Relaxed surfaces of PtZn3 (I4/mmm)

Miller indices refer to the conventional cell with roughly a = 3.8 Å, c = 7.9 Å. A slab's termination, or an adsorbate's site, needn't be the most stable one. Unless it was free, the lattice is the bulk crystal's, which may come from another functional.

A (112) slab (4 Pt and 12 Zn atoms), relaxed in RPBE:
16
Lattice="4.891 0 0 0 5.4071 0 0 0 20.979" pbc="T T F"
Zn 0.031 2.704 6.922
Zn 2.493 1.323 6.975
Zn 2.493 4.084 6.975
Pt 0.052 0 7.261
Zn 0.975 1.387 9.349
Zn 0.975 4.02 9.349
Zn 3.379 0 9.374
Pt 3.435 2.704 9.391
Pt 1.864 0 11.588
Zn 4.324 1.316 11.63
Zn 1.92 2.704 11.605
Zn 4.324 4.091 11.63
Pt 0.356 2.704 13.718
Zn 2.806 1.38 14.004
Zn 2.806 4.027 14.004
Zn 0.376 0 14.057

A (112) slab with H added as an adsorbate (1 H, 8 Pt and 24 Zn atoms), relaxed in RPBE with the first 16 atoms held:
33
Lattice="4.891 5.4071 0 -4.891 5.4071 0 0 0 20.979" pbc="T T F"
Zn 0.031 2.704 5.672
Zn -2.398 4.084 5.725
Zn 2.493 4.084 5.725
Zn -2.398 6.731 5.725
Zn 2.493 6.731 5.725
Zn 0.031 8.111 5.672
Pt -4.839 5.407 6.011
Pt 0.052 5.407 6.011
Zn 0.975 1.387 8.099
Pt -1.456 2.704 8.141
Zn 0.975 4.02 8.099
Zn -1.512 5.407 8.124
Zn 3.379 5.407 8.124
Zn 0.975 6.794 8.099
Pt -1.456 8.111 8.141
Zn 0.975 9.427 8.099
Zn 1.894 2.704 10.332
Zn 1.94 8.111 10.34
Zn -0.537 1.347 10.403
Zn -0.537 4.06 10.403
Pt -3.021 5.404 10.359
Pt 1.87 5.41 10.359
Zn -0.555 6.721 10.35
Zn -0.555 9.501 10.35
Pt 0.38 8.111 12.454
Pt 0.474 2.704 12.606
Zn -2.081 4.014 12.739
Zn 2.866 4.044 12.687
Zn -2.025 6.77 12.687
Zn 2.81 6.8 12.739
Zn -4.52 5.394 12.789
Zn 0.371 5.42 12.789
H 0.698 2.704 14.194

A (112) slab with H added as an adsorbate (1 H, 8 Pt and 24 Zn atoms), relaxed in RPBE with the first 16 atoms held:
33
Lattice="4.891 5.4071 0 -4.891 5.4071 0 0 0 20.979" pbc="T T F"
Zn 0.031 2.704 5.672
Zn -2.398 4.084 5.725
Zn 2.493 4.084 5.725
Zn -2.398 6.731 5.725
Zn 2.493 6.731 5.725
Zn 0.031 8.111 5.672
Pt -4.839 5.407 6.011
Pt 0.052 5.407 6.011
Zn 0.975 1.387 8.099
Pt -1.456 2.704 8.141
Zn 0.975 4.02 8.099
Zn -1.512 5.407 8.124
Zn 3.379 5.407 8.124
Zn 0.975 6.794 8.099
Pt -1.456 8.111 8.141
Zn 0.975 9.427 8.099
Pt -3.018 5.407 10.289
Zn -0.581 1.303 10.403
Zn 1.931 2.709 10.356
Zn -0.568 4.083 10.357
Pt 1.844 5.407 10.357
Zn -0.568 6.732 10.357
Zn 1.931 8.106 10.356
Zn -0.581 9.511 10.403
Pt 0.385 2.701 12.455
Pt 0.385 8.114 12.455
Zn -4.345 5.407 12.718
Zn 0.28 5.407 12.725
Zn -2.048 3.983 12.796
Zn 2.789 4.014 12.769
Zn -2.048 6.831 12.796
Zn 2.789 6.801 12.769
H 2.994 5.407 13.8
